Relaxed structures: In0.125Al0.1875Ga0.6875P/GaAs0.4375P0.5625 on AlAs0.125P0.875(001)

Each layer is strained to the substrate's lattice, and an alloy is one quasirandom cell.

Bulk In0.125Al0.1875Ga0.6875P, strained in its (001) plane (3 Al, 11 Ga, 2 In and 16 P atoms), relaxed in r2SCAN+rVV10:
32
Lattice="7.7626 0 0 0 7.7626 0 0 0 11.0058" pbc="T T T"
Ga 3.902 0.017 0.711
Ga 7.743 0.019 0.715
Ga 3.902 3.865 0.71
Ga 7.744 3.866 0.711
P 1.928 3.881 2.038
P 1.94 0.001 2.062
P 5.823 0.012 2.091
P 5.836 3.868 2.067
Al 1.922 1.956 3.408
Ga 5.838 1.956 3.419
Al 1.923 5.807 3.412
Ga 5.84 5.805 3.42
P 3.89 2.032 4.705
P 3.882 5.727 4.727
P 7.748 1.94 4.792
P 7.761 5.824 4.815
In 3.9 0.01 6.167
Ga 7.733 0.015 6.174
Ga 3.905 3.865 6.16
Ga 7.743 3.867 6.167
P 1.946 3.787 7.475
P 1.84 0.097 7.566
P 5.823 3.881 7.57
P 5.909 7.759 7.657
Al 1.926 1.962 8.961
Ga 5.839 1.957 8.969
In 1.929 5.801 8.964
Ga 5.84 5.803 8.975
P 3.884 1.942 10.318
P 0.001 1.957 10.341
P 3.976 5.822 10.402
P 7.672 5.813 10.426

A superlattice of the two layers (5 Al, 9 As, 41 Ga, 2 In and 39 P atoms), relaxed in r2SCAN:
96
Lattice="7.7626 0 0 0 7.7626 0 0 0 33.1914" pbc="T T T"
Ga 3.888 3.889 0.676
Ga 7.756 3.923 0.663
Ga 0.005 7.721 0.691
Ga 3.877 7.755 0.67
P 1.924 3.89 2.02
P 5.839 3.897 2.017
P 5.82 7.746 2.038
P 1.945 7.752 2.058
Al 1.921 1.958 3.386
Ga 5.844 1.955 3.354
Al 1.93 5.803 3.411
Ga 5.836 5.805 3.408
P 3.901 2.032 4.673
P 3.886 5.727 4.728
P 7.741 1.939 4.764
P 7.759 5.823 4.804
In 3.905 0.018 6.161
Ga 7.733 0.018 6.163
Ga 3.911 3.857 6.152
Ga 7.741 3.862 6.155
P 1.945 3.783 7.469
P 1.84 0.099 7.563
P 5.827 3.878 7.569
P 5.915 7.76 7.661
Al 1.925 1.963 8.964
Ga 5.846 1.959 8.979
In 1.928 5.799 8.967
Ga 5.847 5.8 8.984
P 3.885 1.944 10.321
P 0.005 1.964 10.36
P 3.978 5.821 10.41
P 7.676 5.805 10.45
Ga 3.907 0.021 11.725
Ga 7.742 0.024 11.737
Ga 3.903 3.862 11.727
Ga 7.746 3.861 11.766
P 1.945 0.007 13.072
P 5.822 0.025 13.117
P 1.952 3.877 13.086
P 5.815 3.859 13.114
Al 1.946 1.939 14.449
Al 1.942 5.826 14.432
Ga 5.824 5.815 14.441
Ga 5.817 1.95 14.487
P 0.006 1.95 15.819
P 3.875 1.947 15.827
P 0.001 5.815 15.801
P 3.883 5.818 15.79
Ga 3.918 7.749 17.147
Ga 0.004 3.886 17.189
Ga 3.878 3.898 17.178
Ga 7.724 7.76 17.152
P 5.816 3.891 18.532
P 5.816 7.754 18.534
P 1.947 3.894 18.559
As 1.944 7.752 18.559
Ga 5.785 1.944 19.872
Ga 1.98 1.984 19.941
Ga 5.819 5.82 19.906
Ga 1.94 5.781 19.98
P 3.907 1.948 21.296
As 7.74 1.946 21.318
P 3.905 5.816 21.298
P 7.735 5.814 21.301
Ga 3.93 3.883 22.659
Ga 7.707 3.934 22.713
Ga 7.715 7.707 22.706
Ga 3.923 7.761 22.652
As 1.953 3.897 24.086
P 5.802 3.897 24.084
As 1.954 7.745 24.089
P 5.803 7.746 24.086
Ga 5.816 1.948 25.419
Ga 1.937 1.941 25.513
Ga 5.773 5.812 25.47
Ga 1.991 5.82 25.563
As 3.906 1.95 26.917
As 7.73 1.951 26.92
P 3.909 5.81 26.918
As 7.736 5.813 26.921
Ga 3.896 3.929 28.345
Ga 3.934 7.712 28.298
Ga 7.702 0 28.355
Ga 7.748 3.884 28.397
P 1.958 3.897 29.719
P 5.803 3.896 29.744
As 1.958 7.749 29.709
P 5.797 7.747 29.736
Ga 5.76 1.938 31.072
Ga 2 1.981 31.094
Ga 1.945 5.785 31.142
Ga 5.812 5.823 31.122
P 3.886 1.946 32.505
As 7.757 1.938 32.463
P 3.882 5.817 32.498
P 7.758 5.824 32.477
